Relaxed structures from a DFT study of these cases:
- trimethylaluminium adsorbed on a full inhibitor layer of aniline (bound by aniline → C6H6N* + ½ H2; 1.9 per nm²) on bare Ru(0001)
- the reaction AlMe3 → C3H8Al* + H* (by C-H scission; AlMe3 = trimethylaluminium) at a full inhibitor layer of aniline (bound by aniline → C6H6N* + ½ H2; 1.9 per nm²) on bare Ru(0001)
- the reaction [C6H6N]* + AlMe3 → Me* + [C6H6N]AlMe2* (AlMe3 = trimethylaluminium) at a full inhibitor layer of aniline (bound by aniline → C6H6N* + ½ H2; 1.9 per nm²) on bare Ru(0001)
- the reaction AlMe3 → AlMe2* + Me* (AlMe3 = trimethylaluminium) at a full inhibitor layer of aniline (bound by aniline → C6H6N* + ½ H2; 1.9 per nm²) on bare Ru(0001)
- the reaction AlMe3 → AlMe2* + Me* (AlMe3 = trimethylaluminium) at a full inhibitor layer of aniline (bound by aniline → C6H6N* + ½ H2; 1.9 per nm²), less one molecule per cell, on bare Ru(0001)

They can include metastable forms and reference structures, such as a clean host or a free molecule. Learned potentials proposed many of the starting structures, and made any amorphous part.

A slab (AlC21H27N3Ru100), relaxed in r2SCAN+rVV10 with the first 50 atoms held:
152
Lattice="13.485 0 0 -6.7425 11.6784 0 0 0 25" pbc="T T F"
Ru 0 1.557 6
Ru 2.697 1.557 6
Ru 5.394 1.557 6
Ru 8.091 1.557 6
Ru 10.788 1.557 6
Ru -1.349 3.893 6
Ru 1.348 3.893 6
Ru 4.045 3.893 6
Ru 6.742 3.893 6
Ru 9.439 3.893 6
Ru -2.697 6.229 6
Ru 0 6.229 6
Ru 2.697 6.229 6
Ru 5.394 6.229 6
Ru 8.091 6.229 6
Ru -4.046 8.564 6
Ru -1.349 8.564 6
Ru 1.348 8.564 6
Ru 4.045 8.564 6
Ru 6.742 8.564 6
Ru -5.394 10.9 6
Ru -2.697 10.9 6
Ru 0 10.9 6
Ru 2.697 10.9 6
Ru 5.394 10.9 6
Ru 1.348 0.779 8.126
Ru 4.045 0.779 8.126
Ru 6.742 0.779 8.126
Ru 9.439 0.779 8.126
Ru 12.136 0.779 8.126
Ru 0 3.114 8.126
Ru 2.697 3.114 8.126
Ru 5.394 3.114 8.126
Ru 8.091 3.114 8.126
Ru 10.788 3.114 8.126
Ru -1.349 5.45 8.126
Ru 1.348 5.45 8.126
Ru 4.045 5.45 8.126
Ru 6.742 5.45 8.126
Ru 9.439 5.45 8.126
Ru -2.697 7.786 8.126
Ru 0 7.786 8.126
Ru 2.697 7.786 8.126
Ru 5.394 7.786 8.126
Ru 8.091 7.786 8.126
Ru -4.046 10.121 8.126
Ru -1.349 10.121 8.126
Ru 1.348 10.121 8.126
Ru 4.045 10.121 8.126
Ru 6.742 10.121 8.126
Ru 2.698 1.559 10.241
Ru -1.352 3.89 10.226
Ru 1.349 3.899 10.249
Ru 4.055 3.887 10.25
Ru 5.396 6.225 10.223
Ru -1.347 8.554 10.239
Ru 1.352 8.563 10.25
Ru 4.038 8.567 10.245
Ru 6.747 8.563 10.243
Ru -2.696 10.912 10.23
Ru 0.001 10.911 10.248
Ru 5.398 1.547 10.275
Ru -0.003 1.552 10.259
Ru 8.098 1.556 10.264
Ru 10.8 1.556 10.262
Ru 6.742 3.88 10.256
Ru 9.437 3.896 10.253
Ru -2.709 6.227 10.261
Ru 0.006 6.215 10.266
Ru 2.699 6.228 10.262
Ru 8.081 6.23 10.276
Ru -4.045 8.563 10.258
Ru -5.385 10.903 10.253
Ru 2.703 10.912 10.253
Ru 5.401 10.902 10.255
Ru 12.163 0.727 12.31
Ru 1.362 0.776 12.287
Ru 9.455 0.759 12.304
Ru 0.034 3.085 12.32
Ru 2.713 3.119 12.273
Ru 5.41 3.108 12.302
Ru 8.092 3.098 12.293
Ru 10.773 3.107 12.343
Ru 4.052 5.436 12.32
Ru 6.765 5.417 12.339
Ru -1.363 5.488 12.322
Ru 9.439 5.451 12.302
Ru -2.694 7.78 12.286
Ru 0.03 7.805 12.274
Ru 2.669 7.833 12.305
Ru 5.378 7.839 12.305
Ru 8.098 7.801 12.345
Ru -4.034 10.119 12.336
Ru -1.322 10.084 12.29
Ru 1.392 10.08 12.269
Ru 4.038 10.159 12.286
Ru 6.731 10.162 12.281
Ru 4.029 0.828 12.393
Ru 6.798 0.775 12.371
Ru 1.362 5.464 12.359
C -1.172 2.513 14.424
C -2.507 4.576 14.448
C -0.018 4.721 14.44
C 5.482 4.947 14.448
C 4.251 7.068 14.388
C 6.734 7.099 14.427
C 5.477 7.816 14.438
C -2.9 9.588 14.418
C -1.533 10.066 14.434
C -1.286 11.482 14.447
C 3.019 0.229 14.481
N 6.764 0.269 14.523
C 4.358 0.736 14.528
C 11.029 3.148 14.493
C 0.045 3.271 14.452
C -1.311 5.375 14.474
N 1.155 5.411 14.489
C 4.23 5.635 14.468
C 6.726 5.653 14.476
N 7.903 7.801 14.472
C -3.997 10.489 14.495
H 0.623 11.117 14.466
H 9.849 0.374 14.723
H 12.361 1.458 14.702
H 5.499 3.897 14.737
H 10.041 5.049 14.743
H 0.974 6.382 14.745
H 3.333 7.601 14.651
H -3.072 8.556 14.72
H 2.218 0.889 14.804
H 3.337 5.151 14.849
H 8.649 7.174 14.775
H 5.478 8.825 14.836
H 10.197 2.599 14.913
H 0.944 2.836 14.877
H 7.983 3.214 14.914
H 7.586 5.165 14.918
H -1.357 6.376 14.893
H -0.77 9.428 14.87
H -4.945 10.125 14.87
H 4.559 1.713 14.954
C 9.481 0.139 15.743
H 2.72 10.72 15.786
C 7.843 2.961 15.982
Al 7.718 0.997 16.125
H 6.962 3.502 16.337
H 10.274 0.468 16.425
H 8.703 3.371 16.522
C 6.655 0.248 17.612
H 5.633 0.644 17.635
H -0.174 10.835 17.556
H 7.095 0.473 18.59

A slab (AlC21H27N3Ru100), relaxed in r2SCAN+rVV10 with the first 50 atoms held:
152
Lattice="13.485 0 0 -6.7425 11.6784 0 0 0 25" pbc="T T F"
Ru 0 1.557 6
Ru 2.697 1.557 6
Ru 5.394 1.557 6
Ru 8.091 1.557 6
Ru 10.788 1.557 6
Ru -1.349 3.893 6
Ru 1.348 3.893 6
Ru 4.045 3.893 6
Ru 6.742 3.893 6
Ru 9.439 3.893 6
Ru -2.697 6.229 6
Ru 0 6.229 6
Ru 2.697 6.229 6
Ru 5.394 6.229 6
Ru 8.091 6.229 6
Ru -4.046 8.564 6
Ru -1.349 8.564 6
Ru 1.348 8.564 6
Ru 4.045 8.564 6
Ru 6.742 8.564 6
Ru -5.394 10.9 6
Ru -2.697 10.9 6
Ru 0 10.9 6
Ru 2.697 10.9 6
Ru 5.394 10.9 6
Ru 1.348 0.779 8.126
Ru 4.045 0.779 8.126
Ru 6.742 0.779 8.126
Ru 9.439 0.779 8.126
Ru 12.136 0.779 8.126
Ru 0 3.114 8.126
Ru 2.697 3.114 8.126
Ru 5.394 3.114 8.126
Ru 8.091 3.114 8.126
Ru 10.788 3.114 8.126
Ru -1.349 5.45 8.126
Ru 1.348 5.45 8.126
Ru 4.045 5.45 8.126
Ru 6.742 5.45 8.126
Ru 9.439 5.45 8.126
Ru -2.697 7.786 8.126
Ru 0 7.786 8.126
Ru 2.697 7.786 8.126
Ru 5.394 7.786 8.126
Ru 8.091 7.786 8.126
Ru -4.046 10.121 8.126
Ru -1.349 10.121 8.126
Ru 1.348 10.121 8.126
Ru 4.045 10.121 8.126
Ru 6.742 10.121 8.126
Ru 2.698 1.559 10.24
Ru -1.352 3.891 10.225
Ru 1.35 3.9 10.248
Ru 5.396 6.226 10.222
Ru -1.346 8.555 10.239
Ru 1.353 8.563 10.25
Ru 4.038 8.567 10.244
Ru 6.748 8.564 10.243
Ru -2.695 10.912 10.23
Ru 0.002 10.911 10.249
Ru 5.399 1.547 10.275
Ru -0.002 1.553 10.257
Ru 8.1 1.557 10.263
Ru 10.799 1.559 10.263
Ru 4.055 3.888 10.251
Ru 6.742 3.88 10.255
Ru 9.436 3.897 10.253
Ru -2.708 6.228 10.261
Ru 0.007 6.215 10.265
Ru 2.7 6.228 10.262
Ru 8.081 6.23 10.276
Ru -4.044 8.563 10.258
Ru -5.384 10.903 10.253
Ru 2.704 10.914 10.254
Ru 5.402 10.903 10.256
Ru 12.163 0.727 12.311
Ru 1.363 0.776 12.288
Ru 9.456 0.758 12.3
Ru 0.036 3.082 12.321
Ru 2.712 3.12 12.273
Ru 5.41 3.109 12.303
Ru 8.091 3.097 12.294
Ru 10.77 3.109 12.349
Ru 4.051 5.436 12.324
Ru 6.764 5.42 12.335
Ru -1.361 5.485 12.318
Ru 9.439 5.45 12.3
Ru -2.692 7.778 12.287
Ru 0.029 7.805 12.274
Ru 2.669 7.833 12.305
Ru 5.379 7.84 12.303
Ru 8.097 7.8 12.345
Ru -4.033 10.118 12.335
Ru -1.323 10.084 12.289
Ru 1.395 10.082 12.27
Ru 4.036 10.162 12.287
Ru 6.731 10.162 12.281
Ru 4.03 0.828 12.387
Ru 6.798 0.774 12.373
Ru 1.359 5.465 12.36
C -1.147 2.495 14.422
C -0.027 4.722 14.441
C 5.474 4.945 14.448
C 4.244 7.066 14.39
C 6.727 7.096 14.425
C 5.471 7.812 14.437
C -2.906 9.586 14.421
C -1.54 10.066 14.434
C -1.295 11.483 14.449
C 3.008 0.224 14.477
N 6.752 0.271 14.529
C 4.346 0.733 14.525
C 11.043 3.111 14.499
C 0.057 3.272 14.453
C -2.515 4.535 14.458
C -1.331 5.354 14.473
N 1.138 5.426 14.489
C 4.223 5.633 14.472
C 6.719 5.65 14.472
N 7.897 7.798 14.47
C -4.004 10.485 14.496
H 0.614 11.122 14.471
H 12.4 1.44 14.697
H 5.491 3.894 14.737
H 0.946 6.396 14.741
H 3.327 7.6 14.654
H -3.077 8.553 14.72
H 9.854 0.28 14.833
H 2.204 0.883 14.797
H 10.027 4.994 14.757
H 3.328 5.15 14.849
H 8.642 7.17 14.773
H 5.472 8.822 14.835
H 4.544 1.712 14.947
H 10.221 2.543 14.914
H 0.962 2.852 14.877
H 8.006 3.193 14.876
H 7.581 5.161 14.909
H -1.392 6.356 14.889
H -0.774 9.429 14.866
H -4.953 10.118 14.865
C 9.435 0.084 15.839
H 2.631 10.668 15.911
C 7.868 2.963 15.951
Al 7.69 1.006 16.142
H 7.001 3.529 16.301
H 8.74 3.366 16.478
H 10.206 0.401 16.552
C 6.563 0.342 17.622
H 5.569 0.803 17.631
H -0.336 10.936 17.578
H 7.007 0.551 18.601

A slab (AlC21H27N3Ru100), relaxed in r2SCAN+rVV10 with the first 50 atoms held:
152
Lattice="13.485 0 0 -6.7425 11.6784 0 0 0 25" pbc="T T F"
Ru 0 1.557 6
Ru 2.697 1.557 6
Ru 5.394 1.557 6
Ru 8.091 1.557 6
Ru 10.788 1.557 6
Ru -1.349 3.893 6
Ru 1.348 3.893 6
Ru 4.045 3.893 6
Ru 6.742 3.893 6
Ru 9.439 3.893 6
Ru -2.697 6.229 6
Ru 0 6.229 6
Ru 2.697 6.229 6
Ru 5.394 6.229 6
Ru 8.091 6.229 6
Ru -4.046 8.564 6
Ru -1.349 8.564 6
Ru 1.348 8.564 6
Ru 4.045 8.564 6
Ru 6.742 8.564 6
Ru -5.394 10.9 6
Ru -2.697 10.9 6
Ru 0 10.9 6
Ru 2.697 10.9 6
Ru 5.394 10.9 6
Ru 1.348 0.779 8.126
Ru 4.045 0.779 8.126
Ru 6.742 0.779 8.126
Ru 9.439 0.779 8.126
Ru 12.136 0.779 8.126
Ru 0 3.114 8.126
Ru 2.697 3.114 8.126
Ru 5.394 3.114 8.126
Ru 8.091 3.114 8.126
Ru 10.788 3.114 8.126
Ru -1.349 5.45 8.126
Ru 1.348 5.45 8.126
Ru 4.045 5.45 8.126
Ru 6.742 5.45 8.126
Ru 9.439 5.45 8.126
Ru -2.697 7.786 8.126
Ru 0 7.786 8.126
Ru 2.697 7.786 8.126
Ru 5.394 7.786 8.126
Ru 8.091 7.786 8.126
Ru -4.046 10.121 8.126
Ru -1.349 10.121 8.126
Ru 1.348 10.121 8.126
Ru 4.045 10.121 8.126
Ru 6.742 10.121 8.126
Ru -1.352 3.896 10.233
Ru 1.345 3.905 10.249
Ru 4.059 3.896 10.249
Ru 6.753 3.88 10.248
Ru 5.402 6.223 10.226
Ru -1.342 8.555 10.237
Ru 1.349 8.558 10.236
Ru 4.044 8.561 10.231
Ru -5.377 10.902 10.242
Ru -2.692 10.901 10.227
Ru -0.007 10.907 10.243
Ru 5.394 10.906 10.235
Ru 5.399 1.549 10.258
Ru 8.098 1.546 10.265
Ru -0.019 1.556 10.26
Ru 2.692 1.564 10.25
Ru 10.795 1.561 10.253
Ru 9.449 3.893 10.255
Ru -2.703 6.232 10.26
Ru 0.003 6.215 10.258
Ru 2.698 6.223 10.266
Ru 8.09 6.234 10.275
Ru 6.75 8.548 10.253
Ru -4.045 8.568 10.264
Ru 2.708 10.902 10.261
Ru 9.453 0.74 12.343
Ru 12.179 0.683 12.346
Ru 1.361 0.812 12.27
Ru 4.034 0.834 12.313
Ru 6.766 0.798 12.342
Ru 0.027 3.108 12.305
Ru 2.704 3.124 12.266
Ru 5.411 3.12 12.291
Ru 8.132 3.093 12.272
Ru 4.058 5.446 12.324
Ru 6.794 5.386 12.35
Ru 1.369 5.454 12.349
Ru 9.471 5.45 12.292
Ru -2.678 7.807 12.278
Ru 0.048 7.813 12.272
Ru 2.669 7.824 12.299
Ru 5.393 7.799 12.305
Ru -4.038 10.137 12.32
Ru 1.351 10.1 12.277
Ru 4.029 10.095 12.294
Ru 6.722 10.141 12.279
Ru 10.793 3.112 12.365
Ru -1.373 5.522 12.375
Ru 8.107 7.796 12.359
Ru -1.312 10.085 12.36
C 6.21 11.385 14.171
H 6.726 10.376 14.255
C 2.946 0.031 14.412
C 5.431 0.124 14.438
C 4.153 0.8 14.445
C -0.137 3.332 14.434
C 5.695 4.686 14.417
C 0.033 4.775 14.439
C -2.442 5.057 14.43
C 4.329 6.73 14.433
C 6.816 6.915 14.444
C 5.512 7.555 14.432
N 6.55 0.9 14.465
C -1.478 2.793 14.487
C 10.858 3.625 14.508
N 1.296 5.286 14.476
C 4.397 5.309 14.476
C 6.893 5.47 14.495
C -1.133 5.63 14.507
N 7.925 7.709 14.497
C -2.518 9.619 14.457
C -3.794 10.279 14.472
C -1.285 10.348 14.508
Al 2.613 10.298 14.485
H 0.135 0.383 14.712
H 2.036 0.55 14.7
H 9.569 1.32 14.667
H 5.777 3.629 14.685
H -3.28 5.683 14.733
H 3.399 7.202 14.735
H 7.353 0.365 14.786
H 11.887 1.782 14.842
H 1.262 6.26 14.78
H 8.725 7.15 14.791
H -2.498 8.568 14.751
H 5.305 11.242 14.765
H 4.132 1.804 14.855
H 0.66 2.772 14.914
H 3.543 4.76 14.854
H 7.8 5.017 14.886
H -0.992 6.641 14.88
H 5.455 8.537 14.89
H -4.649 9.743 14.87
H -0.4 9.876 14.921
H 9.95 3.255 14.968
C 9.571 0.438 15.326
H 1.725 8.156 15.771
H 10.523 0.455 15.869
C 2.265 9.074 16.018
H 8.791 0.618 16.075
H 3.187 8.78 16.534
H 1.662 9.614 16.758

A slab (AlC21H27N3Ru100), relaxed in r2SCAN+rVV10 with the first 50 atoms held:
152
Lattice="13.485 0 0 -6.7425 11.6784 0 0 0 25" pbc="T T F"
Ru 0 1.557 6
Ru 2.697 1.557 6
Ru 5.394 1.557 6
Ru 8.091 1.557 6
Ru 10.788 1.557 6
Ru -1.349 3.893 6
Ru 1.348 3.893 6
Ru 4.045 3.893 6
Ru 6.742 3.893 6
Ru 9.439 3.893 6
Ru -2.697 6.229 6
Ru 0 6.229 6
Ru 2.697 6.229 6
Ru 5.394 6.229 6
Ru 8.091 6.229 6
Ru -4.046 8.564 6
Ru -1.349 8.564 6
Ru 1.348 8.564 6
Ru 4.045 8.564 6
Ru 6.742 8.564 6
Ru -5.394 10.9 6
Ru -2.697 10.9 6
Ru 0 10.9 6
Ru 2.697 10.9 6
Ru 5.394 10.9 6
Ru 1.348 0.779 8.126
Ru 4.045 0.779 8.126
Ru 6.742 0.779 8.126
Ru 9.439 0.779 8.126
Ru 12.136 0.779 8.126
Ru 0 3.114 8.126
Ru 2.697 3.114 8.126
Ru 5.394 3.114 8.126
Ru 8.091 3.114 8.126
Ru 10.788 3.114 8.126
Ru -1.349 5.45 8.126
Ru 1.348 5.45 8.126
Ru 4.045 5.45 8.126
Ru 6.742 5.45 8.126
Ru 9.439 5.45 8.126
Ru -2.697 7.786 8.126
Ru 0 7.786 8.126
Ru 2.697 7.786 8.126
Ru 5.394 7.786 8.126
Ru 8.091 7.786 8.126
Ru -4.046 10.121 8.126
Ru -1.349 10.121 8.126
Ru 1.348 10.121 8.126
Ru 4.045 10.121 8.126
Ru 6.742 10.121 8.126
Ru -0.01 1.561 10.245
Ru 2.684 1.565 10.24
Ru -1.347 3.892 10.226
Ru 1.339 3.902 10.248
Ru 4.055 3.894 10.24
Ru 6.746 3.882 10.24
Ru 9.445 3.9 10.248
Ru 0.005 6.217 10.245
Ru 2.698 6.229 10.245
Ru 5.396 6.225 10.227
Ru 4.047 8.547 10.226
Ru -1.346 8.567 10.247
Ru 6.745 8.563 10.246
Ru -2.697 10.897 10.223
Ru 2.699 10.924 10.236
Ru 5.408 10.915 10.239
Ru 5.403 1.55 10.26
Ru 8.093 1.543 10.263
Ru 10.798 1.548 10.261
Ru -2.706 6.234 10.258
Ru 8.086 6.233 10.267
Ru -4.048 8.562 10.259
Ru 1.351 8.559 10.262
Ru -5.389 10.908 10.259
Ru -0.016 10.913 10.283
Ru 12.144 0.728 12.326
Ru 1.335 0.775 12.31
Ru 4.011 0.849 12.298
Ru 9.443 0.808 12.329
Ru 0.031 3.099 12.329
Ru 2.701 3.14 12.257
Ru 5.412 3.134 12.284
Ru 8.125 3.089 12.262
Ru 10.791 3.117 12.333
Ru 4.055 5.449 12.34
Ru -1.367 5.513 12.346
Ru 1.377 5.486 12.339
Ru 9.458 5.465 12.29
Ru -2.699 7.792 12.28
Ru -0.007 7.766 12.286
Ru 5.413 7.777 12.299
Ru 2.683 7.866 12.33
Ru -4.07 10.12 12.325
Ru 1.401 10.113 12.334
Ru 4.032 10.104 12.303
Ru 6.718 10.154 12.288
Ru 6.737 0.822 12.377
Ru 6.791 5.379 12.353
Ru 8.089 7.789 12.353
Ru -1.377 10.12 12.394
H 0.027 9.317 13.235
C 2.881 9.419 13.894
H 1.991 10.06 14.23
C 2.716 0.204 14.357
C 3.969 0.916 14.426
C 5.828 4.542 14.406
C -2.396 4.838 14.415
C 0.092 4.856 14.443
C 6.803 6.847 14.44
C 5.464 7.407 14.422
C 5.211 0.178 14.452
N 6.39 0.869 14.491
C -1.163 2.711 14.469
C 0.087 3.404 14.462
C 11.065 3.399 14.47
C 4.494 5.09 14.479
C 6.966 5.412 14.495
N 1.29 5.493 14.483
C -1.169 5.568 14.491
C 4.333 6.496 14.467
N 7.872 7.7 14.481
C -2.855 9.732 14.507
C -4.083 10.45 14.477
C -1.585 10.407 14.539
H 1.806 0.756 14.624
Al 4.268 11.14 14.564
H 5.982 3.494 14.68
H 10.175 5.364 14.697
H 1.142 6.479 14.704
H 12.338 1.678 14.801
H 3.989 1.93 14.816
H 3.384 6.866 14.825
H 8.698 7.186 14.789
H -2.884 8.69 14.82
H 3.043 8.767 14.76
H -4.981 9.963 14.838
H 7.132 0.275 14.857
H 8.938 1.203 14.908
H 0.962 2.935 14.903
H 10.211 2.922 14.932
H 3.68 4.485 14.863
H 7.908 5.015 14.865
H -1.161 6.585 14.873
H 5.36 8.371 14.907
H -0.761 9.922 15.05
C 9.624 0.572 15.485
H 6.473 10.05 15.544
C 5.654 10.677 15.905
H 2.262 11.565 16.078
H 10.131 1.226 16.203
H 6.102 11.596 16.3
H 5.208 10.164 16.767

A slab (AlC21H27N3Ru100), relaxed in r2SCAN+rVV10 with the first 50 atoms held:
152
Lattice="13.485 0 0 -6.7425 11.6784 0 0 0 25" pbc="T T F"
Ru 0 1.557 6
Ru 2.697 1.557 6
Ru 5.394 1.557 6
Ru 8.091 1.557 6
Ru 10.788 1.557 6
Ru -1.349 3.893 6
Ru 1.348 3.893 6
Ru 4.045 3.893 6
Ru 6.742 3.893 6
Ru 9.439 3.893 6
Ru -2.697 6.229 6
Ru 0 6.229 6
Ru 2.697 6.229 6
Ru 5.394 6.229 6
Ru 8.091 6.229 6
Ru -4.046 8.564 6
Ru -1.349 8.564 6
Ru 1.348 8.564 6
Ru 4.045 8.564 6
Ru 6.742 8.564 6
Ru -5.394 10.9 6
Ru -2.697 10.9 6
Ru 0 10.9 6
Ru 2.697 10.9 6
Ru 5.394 10.9 6
Ru 1.348 0.779 8.126
Ru 4.045 0.779 8.126
Ru 6.742 0.779 8.126
Ru 9.439 0.779 8.126
Ru 12.136 0.779 8.126
Ru 0 3.114 8.126
Ru 2.697 3.114 8.126
Ru 5.394 3.114 8.126
Ru 8.091 3.114 8.126
Ru 10.788 3.114 8.126
Ru -1.349 5.45 8.126
Ru 1.348 5.45 8.126
Ru 4.045 5.45 8.126
Ru 6.742 5.45 8.126
Ru 9.439 5.45 8.126
Ru -2.697 7.786 8.126
Ru 0 7.786 8.126
Ru 2.697 7.786 8.126
Ru 5.394 7.786 8.126
Ru 8.091 7.786 8.126
Ru -4.046 10.121 8.126
Ru -1.349 10.121 8.126
Ru 1.348 10.121 8.126
Ru 4.045 10.121 8.126
Ru 6.742 10.121 8.126
Ru 2.684 1.56 10.234
Ru 8.096 1.558 10.223
Ru 10.791 1.559 10.229
Ru -1.347 3.89 10.228
Ru 1.351 3.897 10.247
Ru 4.044 3.89 10.248
Ru 6.743 3.889 10.246
Ru 9.433 3.896 10.233
Ru 5.395 6.235 10.227
Ru -1.351 8.546 10.217
Ru 6.742 8.568 10.248
Ru -5.389 10.894 10.242
Ru -2.711 10.905 10.236
Ru 0.011 10.916 10.235
Ru -0.007 1.548 10.256
Ru 5.391 1.553 10.256
Ru -2.708 6.221 10.258
Ru 0.001 6.203 10.264
Ru 2.699 6.235 10.267
Ru 8.079 6.234 10.277
Ru -4.048 8.581 10.271
Ru 1.359 8.558 10.25
Ru 4.036 8.577 10.263
Ru 2.701 10.915 10.282
Ru 5.388 10.897 10.279
Ru 1.356 0.763 12.273
Ru 6.722 0.78 12.334
Ru 9.408 0.783 12.301
Ru 12.157 0.762 12.296
Ru 0.039 3.063 12.342
Ru 2.711 3.108 12.272
Ru 5.39 3.105 12.279
Ru 8.089 3.08 12.332
Ru 10.784 3.097 12.329
Ru 4.056 5.442 12.319
Ru 6.764 5.419 12.327
Ru 9.443 5.443 12.283
Ru -1.361 5.469 12.332
Ru -2.675 7.767 12.264
Ru 0.017 7.763 12.25
Ru 2.678 7.802 12.299
Ru 5.386 7.828 12.332
Ru -1.347 10.063 12.27
Ru 1.31 10.092 12.338
Ru 6.784 10.16 12.288
Ru 4.009 0.818 12.357
Ru 1.374 5.465 12.356
Ru 8.125 7.8 12.355
Ru -4.003 10.119 12.379
Ru 4.022 10.182 12.398
H 4.971 10.144 14.231
C 5.992 0.326 14.38
C -0.961 2.488 14.413
C -2.394 4.493 14.441
C 5.481 4.941 14.435
C 6.872 7 14.43
C 4.386 7.125 14.407
C -1.713 9.69 14.425
C -3.093 10.196 14.445
C -0.579 10.556 14.397
C 4.619 0.828 14.475
C 8.081 2.903 14.454
C 11.204 3.068 14.462
C 0.213 3.3 14.47
C 0.083 4.744 14.454
C -1.236 5.344 14.479
N 1.223 5.48 14.504
C 6.771 5.566 14.469
C 4.272 5.693 14.461
N 8.055 7.673 14.491
C 5.661 7.777 14.452
N 0.745 10.068 14.483
C -3.246 11.632 14.496
Al 2.328 11.211 14.598
H 12.62 1.44 14.7
H 5.421 3.891 14.715
H 10.143 4.934 14.743
H 0.994 6.451 14.72
H 8.807 7.024 14.729
H 3.507 7.707 14.692
H -1.554 8.659 14.736
H 8.493 1.949 14.758
H 0.761 9.103 14.797
H 2.55 0.342 14.859
H 4.487 1.816 14.905
H 10.414 2.483 14.908
H 1.144 2.902 14.86
H 7.076 2.957 14.877
H 8.691 3.669 14.931
H 7.601 5.03 14.897
H 3.358 5.258 14.85
H -1.328 6.33 14.924
H 5.775 8.747 14.904
C 4.131 10.388 14.909
H 6.721 0.878 14.966
H -3.84 9.593 14.959
H 4.521 11.259 15.447
H 4.041 9.561 15.618
C 8.882 0.389 16.391
H 9.65 1.14 16.605
H 7.92 0.825 16.664
H 2.321 11.235 17.087

A slab (AlC15H21N2Ru100), relaxed in r2SCAN+rVV10 with the first 50 atoms held:
139
Lattice="13.485 0 0 -6.7425 11.6784 0 0 0 22.5" pbc="T T F"
Ru 0 1.557 6
Ru 2.697 1.557 6
Ru 5.394 1.557 6
Ru 8.091 1.557 6
Ru 10.788 1.557 6
Ru -1.349 3.893 6
Ru 1.348 3.893 6
Ru 4.045 3.893 6
Ru 6.742 3.893 6
Ru 9.439 3.893 6
Ru -2.697 6.229 6
Ru 0 6.229 6
Ru 2.697 6.229 6
Ru 5.394 6.229 6
Ru 8.091 6.229 6
Ru -4.046 8.564 6
Ru -1.349 8.564 6
Ru 1.348 8.564 6
Ru 4.045 8.564 6
Ru 6.742 8.564 6
Ru -5.394 10.9 6
Ru -2.697 10.9 6
Ru 0 10.9 6
Ru 2.697 10.9 6
Ru 5.394 10.9 6
Ru 1.348 0.779 8.126
Ru 4.045 0.779 8.126
Ru 6.742 0.779 8.126
Ru 9.439 0.779 8.126
Ru 12.136 0.779 8.126
Ru 0 3.114 8.126
Ru 2.697 3.114 8.126
Ru 5.394 3.114 8.126
Ru 8.091 3.114 8.126
Ru 10.788 3.114 8.126
Ru -1.349 5.45 8.126
Ru 1.348 5.45 8.126
Ru 4.045 5.45 8.126
Ru 6.742 5.45 8.126
Ru 9.439 5.45 8.126
Ru -2.697 7.786 8.126
Ru 0 7.786 8.126
Ru 2.697 7.786 8.126
Ru 5.394 7.786 8.126
Ru 8.091 7.786 8.126
Ru -4.046 10.121 8.126
Ru -1.349 10.121 8.126
Ru 1.348 10.121 8.126
Ru 4.045 10.121 8.126
Ru 6.742 10.121 8.126
Ru 10.801 1.545 10.228
Ru 2.692 1.554 10.236
Ru -1.354 3.886 10.249
Ru 1.33 3.898 10.236
Ru 6.737 3.881 10.248
Ru 9.436 3.909 10.23
Ru -0.003 6.212 10.249
Ru 5.395 6.23 10.227
Ru -1.347 8.559 10.246
Ru 4.042 8.567 10.245
Ru -2.695 10.9 10.225
Ru -0.009 1.567 10.264
Ru 5.397 1.551 10.259
Ru 8.094 1.55 10.253
Ru 4.063 3.891 10.253
Ru -2.697 6.22 10.27
Ru 2.703 6.235 10.252
Ru 8.083 6.234 10.268
Ru -4.046 8.564 10.265
Ru 1.353 8.577 10.258
Ru 6.742 8.561 10.253
Ru -5.393 10.903 10.258
Ru 0.001 10.904 10.261
Ru 2.695 10.9 10.254
Ru 5.397 10.901 10.252
Ru 1.314 0.765 12.287
Ru 4.036 0.816 12.312
Ru 6.774 0.796 12.346
Ru 9.479 0.77 12.293
Ru 12.136 0.767 12.309
Ru 2.669 3.134 12.284
Ru 5.411 3.109 12.295
Ru 8.144 3.104 12.274
Ru 10.721 3.071 12.288
Ru 4.049 5.448 12.326
Ru 6.778 5.403 12.328
Ru 9.478 5.419 12.294
Ru 1.367 5.463 12.272
Ru -2.701 7.77 12.282
Ru 0.039 7.751 12.309
Ru 2.686 7.833 12.299
Ru 5.381 7.825 12.337
Ru -4.048 10.133 12.319
Ru -1.32 10.09 12.337
Ru 1.4 10.113 12.293
Ru 4.043 10.168 12.295
Ru 6.716 10.157 12.285
Ru 0.086 3.098 12.421
Ru -1.318 5.533 12.431
Ru 8.114 7.785 12.351
H 2.45 3.073 14.178
C 1.307 3.236 14.221
C -0.591 6.506 14.244
H -0.126 7.56 14.213
Al -1.573 3.753 14.267
C 2.972 0.016 14.413
C 5.469 0.056 14.435
C 4.199 0.76 14.442
C 5.5 4.852 14.426
C 4.352 7.033 14.438
C 6.841 6.954 14.444
C -2.529 9.58 14.438
N 6.608 0.802 14.473
C 6.776 5.507 14.477
C 4.272 5.597 14.474
N 8.02 7.634 14.487
C 5.607 7.72 14.469
C -3.788 10.266 14.47
C -1.279 10.283 14.487
H 2.054 0.535 14.692
H 5.476 3.796 14.704
H 8.775 6.986 14.72
H 3.463 7.595 14.724
H -2.533 8.527 14.717
H 7.404 0.236 14.768
H 1.24 4.188 14.762
H 0.181 5.958 14.798
H 4.208 1.758 14.865
H 1.019 2.443 14.92
H 7.631 4.964 14.87
H 3.398 5.136 14.918
H -1.429 6.669 14.931
H 5.661 8.723 14.876
H -4.656 9.737 14.85
H -0.399 9.791 14.89
C -1.492 3.794 16.221
H -1.557 2.78 16.624
H -0.571 4.245 16.601
H -2.332 4.36 16.633
